Relaxed structures from a DFT study of CH3CH(CH3)NC(CH2)NCH(CH3)CH3 adsorbed on Si-terminated NiSi2(111)

They can include metastable forms and reference structures, such as a clean host or a free molecule. Learned potentials proposed many of the starting structures, and made any amorphous part.

A slab (C8H16N2Ni48Si96), relaxed in rev-vdW-DF2 with the first 72 atoms held:
170
Lattice="13.3188 0 0 -6.6594 11.5344 0 0 0 30" pbc="T T F"
Si 2.22 0 6
Si 8.879 0 6
Si -1.11 1.922 6
Si 5.549 1.922 6
Si 2.22 3.845 6
Si 8.879 3.845 6
Si -1.11 5.767 6
Si 5.55 5.767 6
Si -4.44 7.69 6
Si 2.22 7.69 6
Si -1.11 9.612 6
Si 5.55 9.612 6
Ni 4.44 0 6.785
Ni 11.099 0 6.785
Ni 1.11 1.922 6.785
Ni 7.769 1.922 6.785
Ni -2.22 3.845 6.785
Ni 4.44 3.845 6.785
Ni 1.11 5.767 6.785
Ni 7.769 5.767 6.785
Ni -2.22 7.69 6.785
Ni 4.44 7.69 6.785
Ni -5.549 9.612 6.785
Ni 1.11 9.612 6.785
Si 0 0 7.57
Si 6.659 0 7.57
Si 3.33 1.922 7.57
Si 9.989 1.922 7.57
Si 0 3.845 7.57
Si 6.659 3.845 7.57
Si -3.33 5.767 7.57
Si 3.33 5.767 7.57
Si 0 7.69 7.57
Si 6.659 7.69 7.57
Si -3.33 9.612 7.57
Si 3.33 9.612 7.57
Si 4.44 0 9.139
Si 11.099 0 9.139
Si 1.11 1.922 9.139
Si 7.769 1.922 9.139
Si -2.22 3.845 9.139
Si 4.44 3.845 9.139
Si 1.11 5.767 9.139
Si 7.769 5.767 9.139
Si -2.22 7.69 9.139
Si 4.44 7.69 9.139
Si -5.549 9.612 9.139
Si 1.11 9.612 9.139
Ni 0 0 9.924
Ni 6.659 0 9.924
Ni 3.33 1.922 9.924
Ni 9.989 1.922 9.924
Ni 0 3.845 9.924
Ni 6.659 3.845 9.924
Ni -3.33 5.767 9.924
Ni 3.33 5.767 9.924
Ni 0 7.69 9.924
Ni 6.659 7.69 9.924
Ni -3.33 9.612 9.924
Ni 3.33 9.612 9.924
Si 2.22 0 10.709
Si 8.879 0 10.709
Si -1.11 1.922 10.709
Si 5.549 1.922 10.709
Si 2.22 3.845 10.709
Si 8.879 3.845 10.709
Si -1.11 5.767 10.709
Si 5.55 5.767 10.709
Si -4.44 7.69 10.709
Si 2.22 7.69 10.709
Si -1.11 9.612 10.709
Si 5.55 9.612 10.709
Si 0.001 0.01 12.278
Si 6.67 0.01 12.284
Si 3.335 1.934 12.285
Si 10 1.935 12.276
Si 0.002 3.86 12.275
Si 6.668 3.856 12.282
Si -3.324 5.775 12.275
Si 3.337 5.781 12.274
Si 0.008 7.7 12.281
Si 6.662 7.696 12.274
Si -3.324 9.62 12.286
Si 3.34 9.62 12.276
Ni 2.215 0.008 13.054
Ni 8.896 0.009 13.059
Ni -1.101 1.938 13.069
Ni 5.558 1.933 13.063
Ni 2.219 3.864 13.052
Ni 8.89 3.851 13.066
Ni -1.11 5.778 13.069
Ni 5.55 5.776 13.069
Ni 2.231 7.698 13.068
Ni 8.878 7.689 13.054
Ni -1.1 9.62 13.066
Ni 5.556 9.614 13.069
Si 4.437 0.006 13.825
Si 1.121 1.932 13.849
Si 7.774 1.924 13.844
Si 4.436 3.846 13.845
Si -5.54 9.614 13.848
Si 1.117 9.619 13.842
Si 11.113 0.005 13.856
Si -2.216 3.851 13.864
Si 1.109 5.776 13.858
Si 7.77 5.768 13.857
Si -2.225 7.701 13.851
Si 4.445 7.693 13.868
Si 2.211 0.004 15.444
Si 8.923 0.006 15.446
Si 8.883 3.846 15.447
Si 2.208 3.882 15.439
Si 8.866 7.666 15.44
Si -1.097 1.934 15.451
Si 5.561 1.931 15.456
Si -1.108 5.785 15.452
Si 5.551 5.769 15.451
Si 2.228 7.696 15.451
Si -1.095 9.616 15.46
Si 5.558 9.616 15.451
Ni 4.434 0.006 16.099
Ni 1.131 1.942 16.144
Ni 7.783 1.917 16.141
Ni 4.427 3.847 16.139
Ni -2.234 7.708 16.149
Ni -5.538 9.601 16.144
Ni 1.132 9.623 16.136
Ni 11.13 0.009 16.171
Ni -2.215 3.854 16.176
Ni 1.105 5.79 16.172
Ni 7.766 5.756 16.172
Ni 4.447 7.694 16.182
Si 0.033 0.009 16.917
Si 6.682 0 16.907
Si 3.353 1.912 16.934
Si 9.988 1.925 16.9
Si 0.014 3.847 16.896
Si 6.658 3.832 16.91
Si -3.324 5.788 16.895
Si 3.335 5.76 16.907
Si -0.005 7.716 16.923
Si 6.678 7.7 16.905
Si -3.327 9.647 16.938
Si 3.332 9.624 16.904
C 4.41 0.011 18.212
N 3.752 1.283 18.495
N -2.998 10.324 18.494
C -0.765 11.458 18.644
H -0.533 10.495 19.123
H 6.228 0.742 19.293
H 2.15 3.371 19.297
H -3.676 7.79 19.336
H 4.634 3.743 19.49
H 1.422 1.813 19.744
H -1.964 8.102 19.704
H -5.409 9.625 19.717
C 3.611 1.861 19.847
C -3.257 9.858 19.867
C 2.235 2.513 19.985
C -2.994 8.358 19.992
H 5.713 2.472 20.105
C 4.7 2.888 20.18
H -4.905 11.262 20.183
C -4.682 10.196 20.316
H -2.535 10.391 20.515
H 3.683 1.023 20.561
H 2.09 2.893 21.007
H -3.171 8.022 21.024
H 4.563 3.265 21.206
H -4.828 9.935 21.376

A slab (C8H16N2Ni48Si96), relaxed in rev-vdW-DF2 with the first 72 atoms held:
170
Lattice="13.3188 0 0 -6.6594 11.5344 0 0 0 30" pbc="T T F"
Si 2.22 0 6
Si 8.879 0 6
Si -1.11 1.922 6
Si 5.549 1.922 6
Si 2.22 3.845 6
Si 8.879 3.845 6
Si -1.11 5.767 6
Si 5.55 5.767 6
Si -4.44 7.69 6
Si 2.22 7.69 6
Si -1.11 9.612 6
Si 5.55 9.612 6
Ni 4.44 0 6.785
Ni 11.099 0 6.785
Ni 1.11 1.922 6.785
Ni 7.769 1.922 6.785
Ni -2.22 3.845 6.785
Ni 4.44 3.845 6.785
Ni 1.11 5.767 6.785
Ni 7.769 5.767 6.785
Ni -2.22 7.69 6.785
Ni 4.44 7.69 6.785
Ni -5.549 9.612 6.785
Ni 1.11 9.612 6.785
Si 0 0 7.57
Si 6.659 0 7.57
Si 3.33 1.922 7.57
Si 9.989 1.922 7.57
Si 0 3.845 7.57
Si 6.659 3.845 7.57
Si -3.33 5.767 7.57
Si 3.33 5.767 7.57
Si 0 7.69 7.57
Si 6.659 7.69 7.57
Si -3.33 9.612 7.57
Si 3.33 9.612 7.57
Si 4.44 0 9.139
Si 11.099 0 9.139
Si 1.11 1.922 9.139
Si 7.769 1.922 9.139
Si -2.22 3.845 9.139
Si 4.44 3.845 9.139
Si 1.11 5.767 9.139
Si 7.769 5.767 9.139
Si -2.22 7.69 9.139
Si 4.44 7.69 9.139
Si -5.549 9.612 9.139
Si 1.11 9.612 9.139
Ni 0 0 9.924
Ni 6.659 0 9.924
Ni 3.33 1.922 9.924
Ni 9.989 1.922 9.924
Ni 0 3.845 9.924
Ni 6.659 3.845 9.924
Ni -3.33 5.767 9.924
Ni 3.33 5.767 9.924
Ni 0 7.69 9.924
Ni 6.659 7.69 9.924
Ni -3.33 9.612 9.924
Ni 3.33 9.612 9.924
Si 2.22 0 10.709
Si 8.879 0 10.709
Si -1.11 1.922 10.709
Si 5.549 1.922 10.709
Si 2.22 3.845 10.709
Si 8.879 3.845 10.709
Si -1.11 5.767 10.709
Si 5.55 5.767 10.709
Si -4.44 7.69 10.709
Si 2.22 7.69 10.709
Si -1.11 9.612 10.709
Si 5.55 9.612 10.709
Si 0.007 0.012 12.282
Si 6.662 0.005 12.275
Si 3.341 1.93 12.276
Si 9.993 1.93 12.286
Si 0.009 3.856 12.284
Si 6.66 3.855 12.278
Si -3.325 5.779 12.286
Si 3.34 5.78 12.276
Si 0.008 7.701 12.282
Si 6.661 7.705 12.276
Si -3.322 9.624 12.274
Si 3.335 9.62 12.274
Ni 2.232 0.008 13.064
Ni -1.102 1.932 13.068
Ni 5.558 1.924 13.069
Ni 2.237 3.853 13.058
Ni 8.874 3.853 13.054
Ni -1.102 5.779 13.063
Ni 5.557 5.782 13.068
Ni -4.441 7.708 13.053
Ni 2.23 7.697 13.065
Ni -1.11 9.618 13.07
Ni 5.549 9.624 13.07
Ni 2.217 11.533 13.054
Si 1.117 1.928 13.838
Si -2.225 3.854 13.828
Si 1.115 5.771 13.838
Si 7.779 5.775 13.849
Si 4.446 0.003 13.866
Si 11.092 0.012 13.853
Si 7.78 1.924 13.851
Si 4.454 3.849 13.855
Si -2.225 7.689 13.852
Si 4.442 7.697 13.863
Si -5.55 9.62 13.856
Si 1.11 9.612 13.859
Si 2.229 0.004 15.445
Si 2.265 3.849 15.443
Si 8.869 3.851 15.445
Si -4.452 7.723 15.442
Si 2.22 7.693 15.447
Si 2.206 11.51 15.441
Si -1.1 1.928 15.461
Si 5.562 1.928 15.452
Si -1.097 5.778 15.457
Si 5.559 5.777 15.451
Si -1.109 9.607 15.453
Si 5.547 9.631 15.451
Ni 1.132 1.928 16.13
Ni 7.786 1.913 16.148
Ni -2.227 3.859 16.104
Ni 1.127 5.762 16.13
Ni 7.784 5.786 16.144
Ni -2.236 7.687 16.149
Ni 4.449 0.004 16.178
Ni 11.083 0.019 16.153
Ni 4.47 3.851 16.171
Ni 4.44 7.701 16.174
Ni -5.555 9.633 16.169
Ni 1.102 9.598 16.174
Si -0.002 0.024 16.916
Si 6.678 0.01 16.899
Si 3.331 1.932 16.901
Si 10 1.962 16.95
Si 0.028 3.84 16.882
Si 6.693 3.851 16.925
Si 3.327 5.769 16.898
Si -0.007 7.671 16.924
Si 6.664 7.695 16.887
Si -3.325 9.607 16.902
Si 3.331 9.635 16.9
Si -3.315 5.751 16.952
C 11.072 3.86 18.22
N 10.359 2.624 18.51
N -2.948 5.112 18.518
C -0.75 3.854 18.621
H -0.451 4.768 19.149
H 8.273 6.712 19.117
H -0.462 2.974 19.216
H -3.535 7.62 19.411
H 10.617 0.005 19.452
H 8.297 1.097 19.546
C 9.142 6.805 19.784
H 12.062 0.947 19.871
C 10.198 2.098 19.88
C 9.924 5.498 19.868
H 8.131 2.794 20.038
C 10.996 0.81 20.102
C 8.718 1.878 20.2
H 9.237 4.714 20.241
H -1.538 6.424 20.526
H 10.598 2.872 20.556
H 8.774 7.089 20.78
C -2.241 5.649 20.867
H -1.682 4.716 21.018
H 10.904 0.476 21.147
H 8.589 1.552 21.243
H -2.645 5.956 21.844

A slab (C8H16N2Ni48Si96), relaxed in rev-vdW-DF2 with the first 72 atoms held:
170
Lattice="13.3188 0 0 -6.6594 11.5344 0 0 0 30" pbc="T T F"
Si 2.22 0 6
Si 8.879 0 6
Si -1.11 1.922 6
Si 5.549 1.922 6
Si 2.22 3.845 6
Si 8.879 3.845 6
Si -1.11 5.767 6
Si 5.55 5.767 6
Si -4.44 7.69 6
Si 2.22 7.69 6
Si -1.11 9.612 6
Si 5.55 9.612 6
Ni 4.44 0 6.785
Ni 11.099 0 6.785
Ni 1.11 1.922 6.785
Ni 7.769 1.922 6.785
Ni -2.22 3.845 6.785
Ni 4.44 3.845 6.785
Ni 1.11 5.767 6.785
Ni 7.769 5.767 6.785
Ni -2.22 7.69 6.785
Ni 4.44 7.69 6.785
Ni -5.549 9.612 6.785
Ni 1.11 9.612 6.785
Si 0 0 7.57
Si 6.659 0 7.57
Si 3.33 1.922 7.57
Si 9.989 1.922 7.57
Si 0 3.845 7.57
Si 6.659 3.845 7.57
Si -3.33 5.767 7.57
Si 3.33 5.767 7.57
Si 0 7.69 7.57
Si 6.659 7.69 7.57
Si -3.33 9.612 7.57
Si 3.33 9.612 7.57
Si 4.44 0 9.139
Si 11.099 0 9.139
Si 1.11 1.922 9.139
Si 7.769 1.922 9.139
Si -2.22 3.845 9.139
Si 4.44 3.845 9.139
Si 1.11 5.767 9.139
Si 7.769 5.767 9.139
Si -2.22 7.69 9.139
Si 4.44 7.69 9.139
Si -5.549 9.612 9.139
Si 1.11 9.612 9.139
Ni 0 0 9.924
Ni 6.659 0 9.924
Ni 3.33 1.922 9.924
Ni 9.989 1.922 9.924
Ni 0 3.845 9.924
Ni 6.659 3.845 9.924
Ni -3.33 5.767 9.924
Ni 3.33 5.767 9.924
Ni 0 7.69 9.924
Ni 6.659 7.69 9.924
Ni -3.33 9.612 9.924
Ni 3.33 9.612 9.924
Si 2.22 0 10.709
Si 8.879 0 10.709
Si -1.11 1.922 10.709
Si 5.549 1.922 10.709
Si 2.22 3.845 10.709
Si 8.879 3.845 10.709
Si -1.11 5.767 10.709
Si 5.55 5.767 10.709
Si -4.44 7.69 10.709
Si 2.22 7.69 10.709
Si -1.11 9.612 10.709
Si 5.55 9.612 10.709
Si 0.017 0.013 12.283
Si 6.658 0.011 12.285
Si 3.331 1.934 12.273
Si 10 1.941 12.282
Si 0.009 3.864 12.274
Si 6.662 3.866 12.283
Si -3.318 5.785 12.274
Si 3.339 5.771 12.273
Si 0 7.69 12.285
Si 6.669 7.697 12.273
Si -3.332 9.623 12.273
Si 3.34 9.617 12.285
Ni 5.54 1.938 13.048
Ni 2.231 7.681 13.049
Ni -1.124 9.618 13.049
Ni 5.567 9.612 13.048
Ni 2.239 0.011 13.087
Ni 8.887 0.013 13.069
Ni -1.093 1.947 13.051
Ni 2.225 3.853 13.068
Ni 8.892 3.871 13.05
Ni -1.111 5.765 13.09
Ni 5.548 5.79 13.086
Ni -4.435 7.698 13.067
Si 11.117 0.007 13.802
Si 7.766 1.942 13.802
Si 1.106 9.607 13.786
Si 4.462 0.007 13.893
Si 1.115 1.931 13.859
Si 11.096 3.84 13.893
Si 4.44 3.852 13.859
Si 1.114 5.768 13.861
Si 7.773 5.776 13.858
Si -2.221 7.693 13.861
Si 4.433 7.713 13.892
Si -5.544 9.616 13.859
Si -1.091 1.939 15.44
Si 5.545 1.947 15.442
Si 2.226 3.855 15.447
Si 8.884 3.869 15.439
Si -4.435 7.701 15.446
Si 2.21 7.669 15.447
Si -1.125 9.594 15.447
Si 5.573 9.621 15.442
Si 2.261 0.008 15.469
Si 8.881 0.004 15.47
Si -1.117 5.755 15.477
Si 5.534 5.808 15.467
Ni 1.094 9.588 16.038
Ni 11.129 0.012 16.066
Ni 7.764 1.955 16.066
Ni 4.5 0.008 16.221
Ni 1.135 1.93 16.168
Ni 11.081 3.815 16.224
Ni 4.436 3.875 16.168
Ni 1.102 5.751 16.173
Ni 7.763 5.793 16.166
Ni -2.231 7.675 16.173
Ni 4.415 7.747 16.219
Ni -5.522 9.624 16.168
Si -0.006 0.015 16.869
Si 3.35 1.931 16.904
Si -0.003 3.835 16.907
Si 6.675 3.85 16.864
Si 3.324 5.794 16.916
Si 9.981 5.76 16.907
Si 0.015 7.717 16.911
Si 6.656 7.712 16.902
Si -3.304 9.62 16.917
Si 9.938 1.834 16.98
Si 3.252 9.694 16.97
Si 0.108 11.508 16.972
N 2.916 10.293 18.622
N 0.795 11.523 18.628
C 2.186 11.479 18.779
C 9.557 1.166 19.001
H 5.264 1.783 18.965
H 5.525 9.215 18.985
H 10.574 1.086 19.401
H 8.988 2.011 19.406
H 3.425 7.7 19.402
H -1.736 10.755 19.402
H 6.754 2.566 19.543
H 5.499 10.9 19.561
C 6.028 1.768 19.757
C 5.142 9.881 19.774
C 6.696 0.402 19.854
C 3.622 9.819 19.856
C 3.123 8.41 20.187
C -0.97 10.833 20.19
H 2.026 8.392 20.261
H -0.468 9.859 20.278
H 7.449 0.437 20.66
H 5.525 2.007 20.707
H 5.583 9.554 20.728
H 3.287 10.499 20.659
H 3.551 8.067 21.141
H -1.48 11.059 21.139
